Relaxed point defects in BeSi2CN2 (Cm)

Each is one defect in a periodic cell, named by the atoms that it adds and removes. Nearby atoms may have rearranged, and its site needn't be the most stable one. Unless it was free, the lattice is the bulk crystal's, which may come from another functional.

V in place of one Be atom (Be47C48N96Si96V, charge +2, atomic moments summing to 0.9 μB), loosely relaxed in r2SCAN:
288
Lattice="3.4134 8.8409 -9.6217 3.4134 -8.8409 -9.6217 -11.7964 0 -9.5688" pbc="T T T"
N -4.988 0 -27.03
C -4.151 -1.472 -24.613
N -1.571 0 -24.587
C -4.151 1.472 -24.613
Si -5.922 -1.469 -24.075
Si -5.922 1.469 -24.075
Si -3.23 0 -23.983
C 1.72 0 -22.262
C -5.883 -4.42 -22.234
N -3.263 -2.945 -22.216
C -5.882 -1.473 -22.236
N -0.803 -1.472 -22.171
N -3.263 0.001 -22.217
C -5.882 1.474 -22.236
N -0.803 1.473 -22.171
N -3.263 2.946 -22.216
C -5.883 4.42 -22.234
Si -4.936 -2.945 -21.656
Si -4.936 0.001 -21.659
Si -4.936 2.946 -21.656
Be -2.45 -1.471 -21.592
Si -0.013 0.001 -21.59
Be -2.45 1.473 -21.592
N -7.558 -7.367 -19.802
C -4.965 -5.895 -19.816
N -7.558 -4.417 -19.798
N -2.45 -4.42 -19.76
C -4.96 -2.95 -19.819
N 0.046 -2.946 -19.825
N -7.555 -1.47 -19.798
N -2.448 -1.473 -19.759
C 2.641 -1.472 -19.843
C -4.959 0.001 -19.819
N 0.048 0.001 -19.824
N 5.156 0.001 -19.788
N -7.555 1.472 -19.798
N -2.448 1.474 -19.759
C 2.641 1.473 -19.843
N 0.046 2.947 -19.825
C -4.96 2.951 -19.819
N -7.558 4.417 -19.798
N -2.45 4.422 -19.76
C -4.965 5.896 -19.816
N -7.558 7.368 -19.802
Si 1.718 -2.942 -19.256
Be -8.344 0 -19.271
Si 1.72 0 -19.253
Si 1.718 2.942 -19.256
Si -5.879 -4.421 -19.228
Be -0.793 -4.414 -19.221
Si -3.229 -2.947 -19.167
Si -5.867 -1.476 -19.236
Be -0.787 -1.471 -19.219
Si -3.227 0.001 -19.167
Be 6.814 0 -19.243
Si -5.867 1.477 -19.236
Be -0.787 1.472 -19.219
Si -3.229 2.948 -19.167
Si -5.879 4.422 -19.228
Be -0.793 4.415 -19.22
C -5.842 -7.368 -17.378
N -8.4 -5.898 -17.408
N -3.29 -5.894 -17.39
C -5.836 -4.421 -17.378
N -0.8 -4.414 -17.435
N -8.396 -2.951 -17.402
N -3.278 -2.951 -17.392
C 1.763 -2.943 -17.406
C -5.802 -1.481 -17.383
N -0.792 -1.472 -17.434
N 4.314 -1.472 -17.416
N -8.257 -0.001 -17.405
N -3.277 0 -17.393
C 1.764 0 -17.404
C -5.802 1.481 -17.383
N -0.792 1.472 -17.434
N 4.314 1.472 -17.416
C 1.763 2.943 -17.406
N -8.396 2.951 -17.402
N -3.278 2.951 -17.392
C -5.836 4.421 -17.378
N -0.8 4.413 -17.435
N -8.4 5.898 -17.408
N -3.29 5.894 -17.39
C -5.842 7.368 -17.378
Si 0.003 -2.943 -16.868
Si 0.006 0 -16.868
Be 5.13 0 -16.852
Si 0.003 2.943 -16.868
Si -7.599 -7.373 -16.839
Si -7.588 -4.442 -16.837
Be -2.473 -4.423 -16.826
Si -7.518 -1.544 -16.815
Be -2.464 -1.475 -16.828
Si 2.667 -1.47 -16.773
Si -7.517 1.543 -16.815
Be -2.464 1.476 -16.828
Si 2.667 1.47 -16.773
Si -7.588 4.442 -16.837
Be -2.473 4.422 -16.826
Si -7.599 7.373 -16.839
Si -4.934 -5.899 -16.745
Si -4.911 -2.962 -16.742
Si -4.909 0 -16.743
Si -4.911 2.962 -16.742
Si -4.934 5.899 -16.745
N 5.076 -2.943 -15.072
N 5.073 0 -15.07
N 5.076 2.943 -15.072
N -2.532 -7.368 -15.045
N -4.983 -5.896 -14.966
C 0.036 -5.892 -15.02
C -7.56 -4.424 -14.989
N -2.529 -4.423 -15.047
N 2.62 -4.424 -14.995
N -4.976 -2.951 -14.965
C 0.041 -2.946 -15.018
C -7.545 -1.481 -14.983
N -2.528 -1.475 -15.049
N 2.621 -1.474 -14.991
N -4.976 0 -14.968
C 0.041 0 -15.017
C -7.545 1.481 -14.983
N -2.528 1.475 -15.049
N 2.621 1.474 -14.991
C 0.041 2.946 -15.017
N -4.976 2.951 -14.965
C -7.56 4.425 -14.989
N -2.529 4.423 -15.048
N 2.62 4.424 -14.995
N -4.983 5.896 -14.966
C 0.036 5.892 -15.02
N -2.532 7.368 -15.045
Si -1.739 -5.895 -14.477
Si -1.734 -2.95 -14.484
Si -1.734 0 -14.488
Si -1.734 2.95 -14.485
Si -1.739 5.896 -14.478
Be -4.178 -7.369 -14.381
Si -6.64 -5.901 -14.36
Si -9.33 -4.438 -14.446
Be -4.172 -4.428 -14.381
Si 0.955 -4.419 -14.391
Be 3.427 -2.944 -14.413
Si -9.303 -1.523 -14.425
Be -4.168 -1.477 -14.382
Si 0.959 -1.472 -14.392
Si -6.624 0 -14.351
Be 3.427 0 -14.415
Si -9.302 1.524 -14.424
Be -4.168 1.478 -14.382
Si 0.959 1.473 -14.392
Be 3.427 2.945 -14.413
Si -9.33 4.439 -14.446
Be -4.172 4.429 -14.381
Si 0.955 4.42 -14.391
Si -6.64 5.902 -14.36
Be -4.178 7.37 -14.381
Si -6.627 -2.964 -14.35
Si -6.627 2.965 -14.35
N 0.924 -7.367 -12.618
C -1.693 -5.896 -12.641
N 3.39 -5.893 -12.581
N -4.218 -4.424 -12.551
N 0.926 -4.421 -12.624
C -1.696 -2.951 -12.647
N -6.675 -2.949 -12.59
N 3.388 -2.948 -12.577
C -9.293 -1.474 -12.608
N -4.218 -1.475 -12.553
N 0.924 -1.47 -12.615
N -6.676 0.001 -12.593
C -1.7 0 -12.65
N 3.384 0 -12.562
C -9.293 1.475 -12.608
N -4.218 1.476 -12.553
N 0.924 1.472 -12.615
N -6.675 2.95 -12.59
N 3.388 2.948 -12.577
C -1.697 2.952 -12.647
N -4.217 4.425 -12.551
N 0.926 4.422 -12.624
C -1.693 5.896 -12.641
N 3.39 5.894 -12.581
N 0.924 7.368 -12.618
Si -0.755 -7.368 -12.056
Si -0.753 -4.423 -12.065
Si -0.766 -1.475 -12.081
Si -0.766 1.476 -12.081
Si -0.753 4.424 -12.065
Si -0.755 7.369 -12.057
Si -3.426 -5.897 -11.969
Be 1.736 -5.894 -11.999
Be -5.862 -4.426 -11.966
Si 4.181 -4.42 -11.996
Si -8.347 -2.954 -12.026
Si -3.431 -2.951 -11.975
Be 1.739 -2.957 -12.017
Be -5.863 -1.476 -11.964
Si 4.186 -1.478 -12.005
Si -8.346 0.001 -12.027
Si -3.433 0 -11.976
Be 1.737 0.001 -12.032
Be -5.863 1.477 -11.964
Si 4.186 1.479 -12.005
Si -8.347 2.955 -12.026
Si -3.431 2.952 -11.975
Be 1.739 2.959 -12.017
Be -5.862 4.427 -11.966
Si 4.181 4.421 -11.996
Si -3.426 5.898 -11.969
Be 1.736 5.896 -11.999
N 1.742 -5.898 -10.165
C -0.775 -4.422 -10.224
N 1.744 -2.961 -10.173
N -3.375 -2.948 -10.208
C -0.796 -1.475 -10.239
C -8.379 0.001 -10.196
N -3.375 0 -10.208
C -0.796 1.476 -10.239
N -3.375 2.949 -10.208
N 1.744 2.962 -10.173
C -0.775 4.423 -10.224
N 1.742 5.9 -10.165
N -5.866 -1.473 -10.138
N 1.74 0.001 -10.083
N -5.866 1.474 -10.138
Si 0.953 -7.371 -9.569
Be 3.403 -5.896 -9.624
Si 0.95 -4.438 -9.577
Si -1.709 -2.958 -9.644
Be 3.411 -2.953 -9.632
Si -9.296 -1.472 -9.603
Be -4.212 -1.476 -9.601
Si 0.922 -1.517 -9.649
Si -1.711 0 -9.645
Si -9.296 1.473 -9.603
Be -4.212 1.477 -9.601
Si 0.921 1.518 -9.65
Si -1.709 2.959 -9.644
Be 3.411 2.953 -9.632
Si 0.95 4.439 -9.577
Be 3.403 5.896 -9.624
Si 0.953 7.372 -9.569
Si -6.649 -2.947 -9.541
Si -6.651 0.001 -9.54
Si -6.649 2.948 -9.541
N 0.9 -4.425 -7.798
C -1.673 -2.965 -7.792
N -4.214 -1.477 -7.814
N 0.818 -1.548 -7.84
N -6.705 0 -7.767
C -1.667 0 -7.789
N -4.214 1.476 -7.814
N 0.817 1.548 -7.84
C -1.674 2.966 -7.792
N 0.9 4.425 -7.797
V 1.75 0.002 -7.354
Be 1.719 -5.909 -7.23
Si -0.753 -4.431 -7.151
Si -3.432 -2.956 -7.246
Be 1.742 -3.033 -7.211
Be -5.897 -1.473 -7.202
Si -3.437 0 -7.245
Be -5.897 1.473 -7.202
Si -3.432 2.956 -7.246
Be 1.742 3.034 -7.211
Si -0.753 4.432 -7.151
Be 1.719 5.909 -7.23
Si -0.838 -1.497 -7.132
Si -8.351 0 -7.122
Si -0.839 1.497 -7.132
N 1.668 -2.955 -5.457
N 1.668 2.955 -5.457
N -0.803 -1.47 -5.368
C -3.379 0 -5.396
N 1.706 0 -5.441
N -0.803 1.47 -5.367
Si -5.156 0 -4.855
Be 0.009 -2.957 -4.782
Si -2.477 -1.476 -4.757
Be -0.051 0 -4.754
Si -2.477 1.477 -4.757
Be 0.009 2.958 -4.782
N -0.022 0 -2.967
Si 0.765 -1.477 -2.371
Be -1.682 0.001 -2.371
Si 0.765 1.478 -2.371
